Relaxed structures: Hf3Tl on amorphous Al2O3

The learned potential PET-MAD made the oxide and the electrode by melting and quenching. DFT then relaxed the atoms toward forces of 0.1 eV/Å.

A periodic stack of oxide and electrode (Al58Hf38O87Tl13), relaxed in r2SCAN:
196
Lattice="10.5 0 0 0 10.5 0 0 0 27.7741" pbc="T T T"
Al 3.275 9.143 0.017
O 4.609 10.185 0.023
O 1.117 6.653 0.08
O 9.046 2.385 0.287
Al 1.849 2.953 0.342
O 6.654 6.636 0.542
Al 8.46 10.028 0.529
O 3.523 2.411 0.639
O 9.337 5.82 0.644
O 9.107 8.302 0.55
Al 4.868 1.218 0.716
O 0.531 3.973 0.983
Al 5.274 5.751 1.232
O 1.23 1.322 1.352
Al 0.432 5.639 1.403
O 2.355 8.918 1.425
O 3.579 6.244 1.454
Al 7.788 7.558 1.482
O 7.076 9.127 1.637
O 8.546 0.493 2.046
Al 9.026 2.176 2.029
O 5.774 1.083 2.22
O 7.737 3.302 2.603
O 5.886 5.124 2.708
O 1.053 6.227 2.919
Al 6.961 10.362 2.878
Al 2.817 6.529 3.02
Al 2.22 9.444 3.013
O 7.785 6.851 3.137
Al 1.122 1.255 3.186
O 10.26 2.422 3.226
Al 6.371 2.364 3.258
Al 7.767 4.963 3.378
O 0.527 9.98 3.475
O 2.793 0.493 3.615
O 2.841 8.051 3.933
O 9.464 4.916 4.038
O 3.369 5.229 4.047
O 7.231 1.136 4.234
O 5.111 3.045 4.201
O 6.205 9.246 4.197
Al 5.162 4.866 4.365
Al 6.749 7.556 4.421
Al 0.198 6.06 4.531
Al 10.473 3.256 4.815
O 1.36 2.029 4.947
O 6.973 4.678 4.937
O 5.366 6.616 4.962
Al 0.178 9.441 5.113
O 0.467 7.661 5.27
Al 2.583 0.853 5.443
O 1.019 4.709 5.422
Al 2.744 4.948 5.709
Al 2.516 8.184 5.709
Al 5.394 10.004 5.677
O 4.365 0.966 5.801
O 9.078 2.717 5.831
O 9.256 10.185 5.841
Al 7.916 1.266 5.855
Al 5.041 2.622 5.94
O 7.67 7.63 5.923
O 1.767 9.787 5.896
O 4.29 8.736 6.239
Al 7.811 3.934 6.298
O 4.2 4.143 6.252
O 2.956 6.592 6.426
Al 4.696 7.036 6.54
O 6.698 2.541 6.563
O 6.864 10.378 6.618
Al 8.114 9.155 6.686
O 8.28 5.185 7.373
Al 7.561 6.723 7.559
O 5.782 6.589 7.84
O 8.19 8.302 8.222
Tl 2.462 1.538 8.597
Tl 9.22 4.272 9.839
Hf 5.005 6.226 9.787
Hf 8.204 9.58 9.889
Tl 4.16 9.134 10.147
Hf 0.682 9.482 10.219
Tl 7.21 1.893 10.285
Tl 1.898 6.806 10.455
Hf 1.719 3.81 10.629
Hf 4.598 3.015 10.829
Hf 9.386 7.115 11.211
Hf 10.039 1.423 11.286
Hf 2.514 0.87 11.555
Hf 6.922 4.858 11.893
Hf 6.448 7.87 11.921
Hf 3.772 5.401 12.324
Hf 5.257 0.348 12.584
Hf 8.325 9.793 12.794
Tl 9.801 4.045 12.956
Hf 3.541 8.326 13.245
Tl 0.7 9.229 13.169
Hf 7.688 1.988 13.449
Hf 2.214 3.182 13.488
Hf 1.025 6.275 13.609
Hf 5.12 3.297 13.873
Hf 8.611 7.057 14.012
Hf 0.077 1.312 14.524
Tl 5.773 6.238 14.463
Hf 3.114 0.467 14.72
Hf 6.021 9.215 14.926
Hf 7.949 4.29 15.386
Hf 3.053 5.42 15.383
Hf 9.357 9.279 15.776
Hf 5.812 1.628 15.928
Hf 1.882 8.375 15.957
Hf 0.518 3.727 16.133
Hf 10.261 6.388 16.539
Hf 8.63 1.627 16.671
Hf 3.226 2.802 17.026
Hf 7.487 6.938 17.042
Tl 4.502 7.495 17.342
Hf 0.833 0.511 17.406
Hf 5.555 4.579 17.363
Tl 3.825 10.4 17.672
Tl 7.007 9.761 17.974
Hf 2.266 5.628 18.206
Hf 8.452 4.254 18.358
Hf 9.815 8.473 18.605
Hf 6.06 2.012 18.859
Tl 0.731 3.063 19.2
Tl 9.117 0.913 19.717
Al 6.671 5.564 20.048
O 2.255 6.273 20.176
O 8.223 4.688 20.476
O 9.925 7.689 20.541
O 5.9 1.991 20.847
O 6.953 7.084 20.934
O 5.186 4.812 20.98
Al 3.737 5.858 21.135
Al 0.862 6.836 21.191
Al 9.626 4.076 21.384
Al 8.459 7.89 21.585
Al 6.745 0.479 21.675
O 7.488 9.355 21.727
Al 5.429 3.308 21.946
O 4.271 7.359 21.925
O 0.278 5.334 22.007
Al 5.88 8.249 21.96
O 5.196 9.986 22.165
O 1.474 7.765 22.549
O 2.921 5.288 22.601
O 9.328 3.352 22.912
O 7.09 1.566 23.041
O 4.415 2.165 22.997
O 9.128 7.53 23.199
O 6.024 4.102 23.442
Al 1.375 4.954 23.392
Al 3.023 7.069 23.366
O 6.514 7.433 23.431
Al 4.354 0.176 23.508
Al 8.469 2.262 23.886
Al 5.961 5.803 23.987
O 2.746 0.742 24.141
O 1.591 3.341 24.127
Al 0.208 7.599 24.064
Al 3.117 2.489 24.217
Al 5.846 2.36 24.419
O 3.472 8.785 24.357
O 1.466 6.355 24.498
O 4.362 6.362 24.547
Al 7.907 7.692 24.649
O 0.5 9.338 24.594
O 5.46 0.547 24.843
O 9.819 1.419 24.759
O 8.095 9.548 24.925
Al 2.132 9.824 24.957
O 7.39 2.508 25.305
Al 0.373 2.773 25.346
O 7.133 6.055 25.317
O 4.328 2.99 25.379
Al 9.641 10.239 25.358
Al 4.554 7.822 25.488
O 9.552 7.392 25.637
Al 6.589 10.088 25.822
O 6.075 8.444 25.917
O 10.114 4.136 25.997
O 1.306 2.014 26.648
O 2.107 9.946 26.703
Al 6.787 5.527 26.917
O 3.548 7.592 26.913
Al 7.456 2.345 27.091
Al 4.312 3.459 27.102
O 9.939 10.341 27.125
O 7.393 0.425 27.155
O 2.686 4.389 27.224
O 7.689 4.165 27.328
Al 9.985 7.169 27.29
O 5.113 5.042 27.373
O 5.76 2.413 27.548
Al 2.783 6.113 27.528
Al 0.979 0.515 27.584
Al 9.445 4.1 27.583

A periodic stack of oxide and electrode (Al58Hf38O87Tl13), relaxed in r2SCAN:
196
Lattice="10.5 0 0 0 10.5 0 0 0 27.0209" pbc="T T T"
O 9.742 1.083 0.023
O 2.115 1.723 0.32
O 6.985 2.603 0.274
O 6.597 7.706 0.548
Al 8.069 1.278 0.817
O 1.974 9.779 0.895
Al 1.873 7.974 0.953
Al 0.1 10.021 1.004
O 4.924 3.731 1.098
O 0.059 3.248 1.218
Al 6.704 4.311 1.178
O 3.811 7.962 1.163
Al 1.167 4.765 1.348
O 0.14 8.347 1.713
Al 2.227 0.81 1.817
O 1.846 6.467 1.916
O 10.042 5.428 2.002
O 6.337 5.708 2.322
Al 6.891 7.356 2.307
O 8.441 0.677 2.393
Al 9.403 3.834 2.396
O 0.609 0.563 2.533
Al 3.918 3.435 2.526
O 7.661 3.719 2.525
O 2.364 4.21 2.586
Al 10.194 7.006 2.748
O 3.476 1.668 2.88
Al 4.07 8.145 2.901
O 8.454 7.437 3.14
O 5.795 8.487 3.142
Al 9.717 1.03 3.528
Al 2.238 5.712 3.613
O 3.389 9.57 3.748
O 9.709 2.796 3.793
O 4.834 4.073 3.936
Al 6.674 4.685 3.917
O 3.681 6.748 3.998
O 0.731 6.532 4.168
Al 3.943 0.843 4.401
O 8.576 5.228 4.595
O 5.68 0.491 4.779
Al 5.97 9.263 4.763
O 6.408 6.302 4.877
Al 8.103 6.961 4.905
Al 8.827 3.61 5.132
O 2.283 4.523 5.108
O 9.634 0.331 5.231
O 7.087 3.222 5.159
O 7.471 8.747 5.367
Al 3.938 4.005 5.55
Al 4.812 6.692 5.471
Al 2.995 9.133 5.53
O 4.682 8.452 5.744
O 2.878 0.391 5.779
O 4.426 2.313 5.842
O 9.534 7.672 5.78
Al 6.28 1.838 5.933
Al 0.611 6.943 5.89
Al 8.986 9.329 6.003
O 1.823 8.118 6.184
O 10.048 3.016 6.255
Al 1.089 3.97 6.357
O 4.546 5.326 6.574
O 7.643 1.17 6.887
Al 9.486 1.347 6.856
O 0.456 5.51 6.923
Al 3.216 1.518 7.189
O 2.312 3.094 7.262
O 9.249 9.765 7.693
Hf 5 5.284 8.751
Hf 7.633 0.122 8.964
Hf 10.365 5.488 8.997
Tl 5.201 2.144 9.149
Tl 2.533 7.022 9.179
Tl 10.376 1.878 9.292
Hf 10.306 8.755 9.252
Hf 2.444 3.743 9.38
Hf 7.753 6.744 9.44
Tl 5.418 8.504 9.445
Hf 7.805 3.714 9.521
Hf 3.136 10.412 9.505
Hf 0.743 0.07 11.535
Hf 5.762 0.306 11.567
Hf 0.457 3.586 11.651
Hf 5.779 3.576 11.738
Hf 0.608 6.794 11.735
Hf 3.179 8.745 11.743
Hf 8.309 8.749 11.67
Hf 8.501 1.408 11.794
Tl 3.312 5.277 11.822
Hf 3.114 1.839 11.884
Hf 5.91 6.733 11.929
Hf 8.486 5.4 12.011
Hf 10.485 8.886 13.817
Tl 5.402 8.951 13.848
Hf 5.075 1.804 14.124
Hf 7.742 3.112 14.098
Hf 0.164 1.623 14.152
Hf 2.748 6.967 14.229
Hf 2.586 10.238 14.206
Hf 2.604 3.641 14.331
Tl 10.43 5.116 14.315
Hf 5.44 4.933 14.4
Hf 7.983 10.468 14.485
Hf 8.121 7.33 14.611
Hf 5.391 7.285 16.222
Hf 8.004 5.024 16.485
Hf 0.041 10.035 16.523
Tl 2.648 1.528 16.578
Hf 5.561 2.944 16.686
Hf 0.023 6.844 16.745
Tl 8.73 1.952 16.758
Tl 2.657 8.611 16.826
Hf 0.624 3.757 16.904
Tl 3.264 5.255 16.903
Tl 5.565 10.301 16.946
Hf 7.88 7.911 17.838
Hf 5.895 5.359 18.566
Hf 9.163 5.418 19.08
Al 2.817 1.356 19.267
Tl 1.384 7.256 19.462
O 7.731 8.951 19.689
O 4.395 2.076 19.911
O 2.039 10.484 19.953
O 7.418 1.327 20.07
O 2.043 2.767 20.142
O 4.777 4.781 20.326
O 9.868 1.095 20.434
O 9.843 3.918 20.416
Al 8.484 10.319 20.518
Al 8.745 2.451 20.554
O 5.069 10.089 20.633
Al 5.726 1.157 20.664
Al 7.394 7.434 20.657
Al 3.625 3.472 20.758
Al 0.662 10.498 20.928
Al 0.955 3.691 21.144
O 5.571 7.379 21.147
O 10.016 9.181 21.187
O 2.258 4.843 21.511
O 7.193 5.287 21.557
Al 5.507 5.695 21.624
Al 4.689 8.842 21.683
O 6.006 1.769 22.307
O 8.381 2.764 22.305
O 8.101 10.375 22.269
O 7.958 7.73 22.373
O 3.846 3.186 22.591
O 1.019 0.267 22.697
O 3.171 8.843 22.738
O 0.643 3.071 22.826
Al 8.127 4.461 22.753
Al 9.21 8.962 22.793
Al 3.142 4.745 23.012
Al 7.608 1.317 23.189
O 4.697 5.614 23.21
O 5.535 9.092 23.266
Al 1.653 9.32 23.501
O 9.538 5.154 23.586
Al 0.328 1.539 23.693
Al 4.971 2.198 23.682
Al 6.938 8.207 23.759
O 0.204 8.354 23.809
Al 0.453 4.285 24.119
Al 4.078 9.593 24.208
O 3.912 0.902 24.258
O 9.229 1.06 24.286
O 7.228 4.514 24.294
O 2.014 5.161 24.296
O 8.256 9.078 24.539
O 6.474 1.286 24.63
Al 5.599 5.284 24.777
O 6.53 6.937 24.947
O 1.31 1.826 25.112
O 4.938 3.561 25.13
O 2.419 9.711 25.056
Al 8.691 4.849 25.343
Al 0.009 7.824 25.526
O 10.062 3.715 25.573
Al 8.919 10.4 25.644
Al 2.777 0.923 25.773
O 9.232 6.613 25.828
O 5.017 9.181 25.758
Al 5.921 0.223 25.936
Al 2.536 5.772 25.924
O 4.285 6.233 25.956
O 1.55 7.248 26.291
Al 7.588 6.901 26.374
O 10.101 9.281 26.399
O 4.58 1.14 26.693
Al 0.544 2.512 26.691
Al 5.278 2.738 26.684
O 1.874 4.482 26.82
O 7.447 5.163 26.785
Al 4.904 7.742 26.795
O 7.457 10.489 26.753

A periodic stack of oxide and electrode (Al58Hf38O87Tl13), relaxed in r2SCAN:
196
Lattice="10.5 0 0 0 10.5 0 0 0 28.1569" pbc="T T T"
O 8.358 8.3 0.277
O 0.653 0.642 0.419
O 6.165 10.486 0.481
O 5.77 7.352 0.649
O 8.317 1.889 0.665
Al 6.519 5.802 0.822
Al 6.683 8.808 0.879
Al 9.455 7.074 0.95
Al 9.838 1.361 1.305
Al 3.446 5.953 1.296
Al 2.165 1.259 1.373
O 5.003 4.916 1.432
Al 1.959 8.607 1.588
O 8.062 6.218 1.849
Al 7.14 0.838 1.881
O 0.46 7.554 1.877
O 3.169 2.618 2.018
O 2.171 5.102 2.303
O 3.208 7.51 2.31
O 6.088 2.135 2.385
Al 4.83 3.291 2.359
O 2.271 10.215 2.359
O 0.616 1.986 2.495
O 6.888 9.494 2.552
O 8.914 0.617 2.654
Al 1.071 6.267 3.073
Al 2.416 3.454 3.401
Al 8.358 5.987 3.545
O 10.063 5.562 3.614
Al 10.121 1.146 3.815
O 4.13 4.031 3.865
Al 2.278 0.115 4.097
Al 3.51 7.663 4.165
Al 6.747 8.811 4.152
O 8.07 4.474 4.416
O 1.672 7.26 4.403
O 7.995 7.462 4.412
O 5.321 7.779 4.376
O 2.65 1.791 4.457
O 1.298 4.156 4.601
Al 9.942 4.037 4.684
O 0.584 10.433 4.679
O 3.257 9.368 4.818
O 9.662 2.322 4.926
O 6.767 10.101 5.44
Al 4.32 4.648 5.486
O 3.7 6.36 5.541
O 5.23 2.219 5.732
Al 3.551 2.006 6.002
Al 7.374 4.376 6.043
O 9.983 8.162 5.987
O 5.85 5.231 6.096
Al 5.277 7.073 6.107
Al 1.116 7.4 6.084
Al 6.596 1.31 6.198
Al 8.468 7.306 6.204
Al 1.564 4.396 6.345
Al 0.137 9.802 6.317
O 7.702 2.696 6.508
O 3.157 3.712 6.489
Al 3.262 9.569 6.642
O 10.429 3.791 6.671
O 8.552 5.586 6.686
O 6.845 7.68 6.663
O 1.633 8.913 6.869
O 3.08 0.716 7.004
O 1.112 5.949 7.021
O 4.696 8.663 7.043
O 9.656 0.508 7.109
Al 9.418 2.334 7.069
Al 6.395 9.304 7.177
O 6.698 0.445 7.77
Hf 9.845 5.299 8.281
Hf 8.439 0.345 9.009
Tl 8.586 7.891 9.142
Tl 3.495 6.437 9.65
Hf 8.926 3.151 10.176
Tl 1.191 3.928 10.535
Hf 0.896 0.913 10.566
Hf 6.205 9.001 10.645
Tl 6.391 1.862 10.711
Hf 6.124 5.933 10.677
Tl 1.202 8.201 10.81
Hf 9.341 5.958 11.328
Hf 4.167 3.817 11.409
Tl 3.796 0.32 11.578
Hf 9.06 9.433 11.804
Hf 2.033 5.894 12.572
Hf 4.321 7.875 12.568
Hf 7.237 4.185 12.675
Hf 9.485 1.662 12.855
Hf 7.248 7.409 12.99
Hf 2.193 2.457 13.092
Hf 1.33 9.953 13.241
Hf 6.491 10.451 13.208
Tl 5.166 2.433 13.988
Hf 9.88 4.434 13.993
Hf 10.125 7.391 14.06
Hf 4.805 5.385 14.237
Hf 8.548 9.781 14.914
Hf 2.771 7.717 15.035
Hf 3.517 0.168 15.084
Hf 7.94 2.556 15.331
Tl 2.014 4.616 15.358
Hf 0.586 1.959 15.536
Hf 5.579 8.047 15.604
Hf 7.762 5.942 15.692
Hf 0.657 9.527 16.214
Hf 3.929 2.673 16.709
Tl 6.188 0.286 16.764
Hf 0.673 6.834 17.033
Hf 9.709 4.108 17.097
Hf 4.112 5.714 17.202
Tl 6.553 3.906 17.611
Hf 8.488 8.43 17.562
Hf 9.011 0.972 17.89
Hf 3.316 8.474 17.916
Tl 2.092 0.74 18.102
Tl 1.807 3.698 18.541
Tl 6.171 7.117 18.706
Hf 9.346 6.143 19.299
Hf 0.374 8.695 19.257
O 8.845 1.736 19.645
Hf 2.131 6.32 19.682
Al 8.226 9.475 20.42
Al 7.97 1.982 21.099
O 9.987 9.582 21.128
O 6.719 3.226 21.322
O 9.087 5.725 21.285
O 7.289 0.311 21.389
O 2.981 6.165 21.482
O 4.679 1.212 21.573
Al 3.17 8.385 21.561
O 5.064 8.664 21.635
O 2.5 10.1 21.561
Al 9.633 7.503 21.71
O 1.091 1.662 21.823
O 7.92 8.194 21.804
Al 0.788 10.397 21.916
Al 2.926 1.402 22
Al 5.15 2.888 22.006
O 3.387 3.306 21.983
O 6.38 5.683 22.029
O 9.002 3.045 22.143
Al 7.819 4.646 22.061
Al 6.337 7.403 22.074
Al 5.678 10.329 22.065
Al 2.695 4.842 22.58
Al 0.16 2.902 22.673
O 0.902 4.549 22.913
O 10.492 7.282 23.348
O 2.883 7.982 23.37
O 0.638 9.94 23.594
O 8.396 5.291 23.729
O 2.943 1.15 23.81
O 5.372 2.754 23.771
Al 10.176 5.599 23.831
O 5.473 10.367 23.817
O 5.938 7.409 23.908
O 3.685 5.29 24.047
O 0.293 2.272 24.311
Al 4.15 7.044 24.26
Al 1.296 8.331 24.302
Al 1.435 0.668 24.623
Al 4.546 1.324 24.612
Al 7.103 6.178 24.683
Al 4.792 4.06 24.864
Al 5.526 9.338 25.328
O 6.014 5.091 25.427
O 10.447 5.012 25.499
O 1.946 9.543 25.612
O 3.835 2.823 25.693
O 1.614 7.034 25.675
O 4.269 8.018 25.767
Al 0.151 3.121 25.87
O 8.287 6.731 25.954
O 4.76 0.292 26.084
O 7.016 9.131 26.103
O 1.262 1.377 26.286
O 9.984 9.316 26.541
O 9.052 3.348 26.627
Al 8.489 8.47 26.606
Al 2.741 7.999 26.696
Al 8.939 5.228 26.757
Al 2.625 2.433 26.853
Al 1.24 5.675 26.859
O 1.517 3.827 26.957
Al 0.929 10.111 27.078
O 6.029 2.463 27.369
Al 5.13 1.03 27.632
Al 7.606 3.013 27.651
O 7.528 4.809 27.912
O 10.173 6.003 27.861
O 2.706 6.351 27.851
O 2.071 8.971 28.045
O 3.33 1.357 28.078

A periodic stack of oxide and electrode (Al58Hf38O87Tl13), relaxed in r2SCAN:
196
Lattice="10.5 0 0 0 10.5 0 0 0 27.1819" pbc="T T T"
O 8.067 2.92 0.089
O 8.979 5.53 0.161
O 8.372 0.205 0.296
Al 4.962 5.016 0.443
O 5.376 3.21 0.496
O 5.954 6.41 0.683
Al 7.736 6.791 0.682
O 3.228 5.155 0.889
O 4.529 0.614 1.047
O 3.774 8.351 1.004
Al 2.175 7.404 1.219
Al 0.821 1.933 1.314
Al 2.919 10.022 1.285
Al 6.919 3.028 1.448
O 0.733 6.123 1.369
O 7.228 8.389 1.535
O 1.623 3.351 1.835
Al 5.438 7.955 1.757
Al 8.569 0.544 1.979
O 2.131 0.955 2.042
O 1.515 8.942 1.959
O 7.006 1.405 2.298
O 9.903 1.696 2.357
Al 2.146 4.963 2.445
O 8.368 6.423 2.405
O 6.678 4.338 2.494
Al 5.404 0.649 2.578
O 9.278 9.631 2.68
Al 10.087 6.057 2.799
O 2.695 6.683 2.847
O 5.319 9.452 2.913
Al 8.319 8.178 2.985
Al 2.751 2.377 3.099
O 3.369 4.053 3.42
O 5.551 7.028 3.371
Al 0.446 9.042 3.393
O 4.353 1.615 3.591
O 0.641 5.007 3.73
Al 6.641 5.604 3.696
O 10.001 7.564 3.749
Al 10.473 1.451 4.023
O 1.52 2.173 4.399
Al 3.173 7.162 4.448
Al 5.806 8.791 4.511
O 7.545 8.261 4.602
O 0.409 10.331 4.575
O 8.911 1.257 4.844
O 8.02 5.533 4.948
O 1.818 8.286 4.947
Al 3.981 4.417 5.028
O 5.639 4.925 5.094
O 5.99 0.096 5.164
O 4.253 8.352 5.334
Al 4.746 1.547 5.37
O 2.781 5.704 5.437
Al 1.02 5.093 5.472
Al 7.364 1.107 5.679
Al 8.714 7.141 5.666
O 6.373 2.526 5.785
O 3.268 0.567 5.945
O 3.694 2.946 5.887
Al 7.087 4.261 6.047
Al 2.92 9.388 5.983
Al 9.723 10.492 6.033
Al 2.092 2.091 6.175
O 0.024 6.377 6.17
O 9.661 8.724 6.3
O 0.95 3.619 6.421
Al 0.732 7.964 6.413
O 0.398 1.136 6.869
O 8.212 0.384 7.043
O 8.584 3.594 7.02
O 1.804 9.051 7.354
Al 10.283 2.862 7.561
Tl 7.063 6.819 7.979
Hf 1.046 0.014 8.829
Hf 8.207 4.249 8.926
Hf 8.215 0.917 9.008
Tl 2.7 2.495 9.004
Tl 5.164 4.353 9.655
Hf 9.059 7.963 9.781
Tl 0.932 5.62 9.861
Tl 5.025 1.222 10.391
Hf 10.448 2.696 10.462
Tl 4.009 8.857 10.524
Hf 6.652 6.634 10.938
Hf 6.824 9.584 11.191
Hf 9.73 10.42 11.225
Hf 1.254 8.24 11.426
Hf 7.519 2.418 11.459
Hf 2.228 0.641 11.68
Tl 8.979 5.042 11.774
Hf 3.134 3.581 11.852
Hf 3.83 6.378 12.157
Hf 8.912 7.85 12.73
Hf 6.157 4.616 13.118
Hf 1.059 5.394 13.237
Hf 4.92 1.801 13.495
Hf 9.882 2.676 13.485
Tl 7.921 0.223 13.647
Hf 3.223 8.933 13.719
Tl 6.077 7.707 13.846
Hf 0.369 9.837 14.011
Hf 2.135 1.967 14.448
Hf 3.598 4.653 14.678
Hf 8.848 5.526 14.841
Hf 7.214 2.622 15.288
Hf 1.006 7.372 15.569
Hf 5.652 10.313 15.697
Hf 8.288 8.585 15.909
Hf 9.638 1.065 16.042
Hf 0.813 4.352 15.97
Hf 2.551 9.942 16.316
Hf 4.303 7.573 16.377
Hf 4.393 2.255 16.521
Tl 6.321 5.281 16.464
Hf 1.638 1.901 17.571
Tl 8.947 3.436 17.681
Hf 9.592 6.462 17.765
Tl 3.08 4.876 17.961
Hf 10.374 9.487 17.975
Hf 7.46 0.751 18.181
Hf 2.042 7.565 18.398
Tl 6.606 8.336 18.452
Hf 4.343 10.322 18.46
O 9.287 5.952 19.725
O 0.246 0.19 19.975
O 3.209 0.378 20.222
O 7.999 1.338 20.314
Al 9.193 4.285 20.292
Al 0.041 7.098 20.374
Al 1.719 9.886 20.511
O 1.854 8.09 20.582
Al 9.717 1.332 20.823
O 7.495 3.936 20.776
O 10.411 3.04 20.895
O 5.106 2.696 21.146
Al 6.842 2.365 21.228
O 1.163 5.789 21.167
Al 3.679 1.659 21.296
O 9.646 8.14 21.406
O 6.766 7.012 21.613
O 2.741 3.141 21.671
Al 1.207 4.056 21.69
Al 7.408 5.356 21.852
Al 2.366 6.949 22
O 9.127 5.18 22.141
Al 4.34 4.048 22.189
O 3.724 5.734 22.204
O 3.914 8.147 22.194
Al 8.12 8.115 22.19
O 1.816 10.209 22.335
Al 5.177 6.89 22.521
O 9.647 0.833 22.596
O 5.952 4.884 22.7
O 4.215 0.723 22.772
O 7.349 9.53 22.75
Al 3.442 9.64 22.938
O 6.852 1.768 22.983
O 0.807 4.446 23.336
Al 8.025 0.449 23.375
Al 10.125 6.017 23.426
Al 0.645 0.437 23.465
O 1.262 7.237 23.518
O 8.564 7.145 23.641
Al 5.234 1.723 23.838
O 4.597 3.353 23.873
O 5.677 6.808 24.249
O 1.213 1.878 24.396
Al 5.462 4.923 24.538
O 3.325 9.035 24.601
Al 0.435 3.538 24.757
Al 7.376 6.844 24.894
O 0.82 9.925 24.9
Al 1.633 8.305 24.961
O 8.201 0.329 25.127
O 9.821 5.489 25.112
O 9.326 2.937 25.195
O 7.09 5.048 25.333
O 4.911 1.028 25.437
Al 1.612 0.947 25.905
O 4.32 4.875 25.92
Al 4.307 9.787 25.903
Al 8.54 4.326 26.065
O 1.159 4.402 26.201
Al 8.932 1.541 26.339
O 7.987 7.778 26.28
O 5.847 9.254 26.338
Al 7.537 9.543 26.405
O 1.398 7.355 26.48
O 2.85 2.399 26.572
Al 2.801 4.173 26.62
Al 0.207 5.917 26.706
O 2.726 10.29 26.694
O 0.231 1.421 26.932
Al 4.467 1.845 26.973
